Relaxed surfaces of Mo2N (I41/amd)

Miller indices refer to the conventional cell with roughly a = 4.2 Å, c = 8.0 Å. A slab's termination, or an adsorbate's site, needn't be the most stable one. Unless it was free, the lattice is the bulk crystal's, which may come from another functional.

A (001) slab (12 Mo and 6 N atoms), relaxed in RPBE with the first 6 atoms held:
18
Lattice="4.2709 0 0 0 4.2709 0 0 0 24.8373" pbc="T T F"
Mo 2.135 1.068 11.325
N 2.135 3.203 11.41
Mo 0 3.203 11.494
Mo 0 1.068 13.343
N 2.135 1.068 13.428
Mo 2.135 3.203 13.512
N 0 1.068 7.102
Mo 0 3.203 7.398
Mo 2.135 1.068 7.483
Mo 2.135 3.203 9.198
Mo 0 1.068 9.291
N 0 3.203 9.402
N 0 1.068 15.435
Mo 0 3.203 15.546
Mo 2.135 1.068 15.64
Mo 0 1.068 17.44
Mo 2.135 3.203 17.354
N 0 3.203 17.736

A (001) slab (12 Mo and 6 N atoms), relaxed in RPBE with the first 9 atoms held:
18
Lattice="4.2709 0 0 0 4.2709 0 0 0 24.8373" pbc="T T F"
N 0 1.068 5.852
Mo 0 3.203 6.148
Mo 2.135 1.068 6.233
Mo 2.135 3.203 7.948
Mo 0 1.068 8.041
N 0 3.203 8.152
Mo 2.135 1.068 10.075
Mo 0 3.203 10.244
N 2.135 3.203 10.16
Mo 0 1.068 11.962
N 2.135 1.068 12.217
Mo 2.135 3.203 12.21
N 0 1.068 14.103
Mo 0 3.203 14.255
Mo 2.135 1.068 14.382
Mo 0 1.068 16.135
Mo 2.135 3.203 16.066
N 0 3.203 16.444

A (001) slab with H added as an adsorbate (1 H, 24 Mo and 12 N atoms), relaxed in RPBE with the first 18 atoms held:
37
Lattice="4.2709 4.2709 0 -4.2709 4.2709 0 0 0 24.8373" pbc="T T F"
N 0 1.068 5.852
N 0 5.339 5.852
Mo 0 3.203 6.148
Mo 0 7.474 6.148
Mo -2.135 5.339 6.233
Mo 2.135 5.339 6.233
Mo -2.135 3.203 7.948
Mo 2.135 3.203 7.948
Mo 0 1.068 8.041
Mo 0 5.339 8.041
N 0 3.203 8.152
N 0 7.474 8.152
Mo -2.135 5.339 10.075
Mo 2.135 5.339 10.075
N -2.135 3.203 10.16
Mo 0 3.203 10.244
N 2.135 3.203 10.16
Mo 0 7.474 10.244
Mo -0.001 1.068 11.963
Mo 0.001 5.339 11.963
Mo -2.135 3.207 12.216
Mo 2.135 3.194 12.216
N -2.135 5.336 12.216
N 2.135 5.336 12.22
N 0.004 1.067 14.101
N -0.004 5.337 14.101
Mo 0 3.202 14.25
Mo 0 7.473 14.25
Mo 2.135 5.334 14.348
Mo -2.135 5.335 14.378
Mo -0.02 1.065 16.135
Mo -2.135 3.206 16.102
Mo 2.135 3.194 16.103
Mo 0.02 5.336 16.135
N 0 3.2 16.426
N 0 7.471 16.426
H 2.135 5.335 16.462

A (001) slab with H added as an adsorbate (1 H, 24 Mo and 12 N atoms), relaxed in RPBE with the first 18 atoms held:
37
Lattice="4.2709 4.2709 0 -4.2709 4.2709 0 0 0 24.8373" pbc="T T F"
N 0 1.068 5.852
N 0 5.339 5.852
Mo 0 3.203 6.148
Mo 0 7.474 6.148
Mo -2.135 5.339 6.233
Mo 2.135 5.339 6.233
Mo -2.135 3.203 7.948
Mo 2.135 3.203 7.948
Mo 0 1.068 8.041
Mo 0 5.339 8.041
N 0 3.203 8.152
N 0 7.474 8.152
Mo -2.135 5.339 10.075
Mo 2.135 5.339 10.075
N -2.135 3.203 10.16
Mo 0 3.203 10.244
N 2.135 3.203 10.16
Mo 0 7.474 10.244
Mo 0 1.068 11.967
Mo 0 5.339 11.967
Mo -2.135 3.203 12.219
Mo 2.135 3.203 12.216
N -2.135 5.34 12.216
N 2.135 5.337 12.216
N 0 1.068 14.093
N 0 5.339 14.093
Mo -0.006 3.203 14.228
Mo 0.006 7.474 14.228
Mo -2.135 5.318 14.378
Mo 2.135 5.359 14.378
Mo 0 1.068 16.12
Mo -2.135 3.203 16.066
Mo 2.135 3.203 16.128
Mo 0 5.339 16.12
N -0.024 3.203 16.396
N 0.024 7.474 16.396
H 2.135 3.203 17.866

A (001) slab with OH added as an adsorbate (1 H, 24 Mo, 12 N and 1 O atoms), relaxed in RPBE with the first 18 atoms held:
38
Lattice="4.2709 4.2709 0 -4.2709 4.2709 0 0 0 24.8373" pbc="T T F"
N 0 1.068 5.852
N 0 5.339 5.852
Mo 0 3.203 6.148
Mo 0 7.474 6.148
Mo -2.135 5.339 6.233
Mo 2.135 5.339 6.233
Mo -2.135 3.203 7.948
Mo 2.135 3.203 7.948
Mo 0 1.068 8.041
Mo 0 5.339 8.041
N 0 3.203 8.152
N 0 7.474 8.152
Mo -2.135 5.339 10.075
Mo 2.135 5.339 10.075
N -2.135 3.203 10.16
Mo 0 3.203 10.244
N 2.135 3.203 10.16
Mo 0 7.474 10.244
Mo 0 1.067 11.975
Mo 0 5.341 11.965
Mo -2.133 3.211 12.206
Mo 2.134 3.21 12.205
N -2.133 5.346 12.22
N 2.133 5.346 12.22
N 0.001 1.074 14.071
N 0 5.338 14.092
Mo 0.001 7.499 14.236
Mo 0 3.183 14.26
Mo -2.153 5.351 14.389
Mo 2.155 5.352 14.389
Mo -2.144 3.211 16.04
Mo 2.146 3.211 16.038
Mo 0.001 5.352 16.107
Mo 0.003 1.103 16.269
N 0.001 3.246 16.42
N 0 7.474 16.381
O 0.013 1.014 18.244
H 0.01 1.877 18.69

A (001) slab with OH added as an adsorbate (1 H, 24 Mo, 12 N and 1 O atoms), relaxed in RPBE with the first 18 atoms held:
38
Lattice="4.2709 4.2709 0 -4.2709 4.2709 0 0 0 24.8373" pbc="T T F"
N 0 1.068 5.852
N 0 5.339 5.852
Mo 0 3.203 6.148
Mo 0 7.474 6.148
Mo -2.135 5.339 6.233
Mo 2.135 5.339 6.233
Mo -2.135 3.203 7.948
Mo 2.135 3.203 7.948
Mo 0 1.068 8.041
Mo 0 5.339 8.041
N 0 3.203 8.152
N 0 7.474 8.152
Mo -2.135 5.339 10.075
Mo 2.135 5.339 10.075
N -2.135 3.203 10.16
Mo 0 3.203 10.244
N 2.135 3.203 10.16
Mo 0 7.474 10.244
Mo 0.003 1.067 11.979
Mo 0.008 5.333 11.966
Mo -2.126 3.202 12.215
Mo 2.143 3.207 12.212
N -2.135 5.338 12.211
N 2.131 5.34 12.218
N 0.022 1.068 14.105
N 0.024 5.361 14.087
Mo 0.005 3.199 14.207
Mo -0.055 7.515 14.297
Mo -2.1 5.344 14.371
Mo 2.17 5.387 14.367
Mo -2.135 3.179 16.047
Mo 0.104 5.385 16.106
Mo 0.163 1.115 16.197
Mo 2.106 3.103 16.152
N -0.067 3.282 16.328
N -0.002 7.501 16.473
O 1.363 1.835 17.872
H -2.265 5.474 18.235

A (001) slab (24 Mo and 12 N atoms), relaxed in RPBE with the first 18 atoms held:
36
Lattice="4.2709 4.2709 0 -4.2709 4.2709 0 0 0 24.8373" pbc="T T F"
N 0 1.068 5.852
N 0 5.339 5.852
Mo 0 3.203 6.148
Mo 0 7.474 6.148
Mo -2.135 5.339 6.233
Mo 2.135 5.339 6.233
Mo -2.135 3.203 7.948
Mo 2.135 3.203 7.948
Mo 0 1.068 8.041
Mo 0 5.339 8.041
N 0 3.203 8.152
N 0 7.474 8.152
Mo -2.135 5.339 10.075
Mo 2.135 5.339 10.075
N -2.135 3.203 10.16
Mo 0 3.203 10.244
N 2.135 3.203 10.16
Mo 0 7.474 10.244
Mo -0.003 1.07 11.963
Mo -0.003 5.339 11.965
Mo -2.142 3.213 12.212
Mo 2.132 3.213 12.212
N -2.139 5.348 12.217
N 2.132 5.348 12.217
N -0.013 1.081 14.105
N -0.013 5.352 14.105
Mo -0.014 3.214 14.255
Mo -0.014 7.487 14.256
Mo -2.147 5.357 14.382
Mo 2.123 5.357 14.383
Mo -0.014 1.086 16.136
Mo -2.151 3.22 16.068
Mo 2.125 3.219 16.068
Mo -0.017 5.351 16.136
N -0.014 3.219 16.446
N -0.014 7.49 16.445
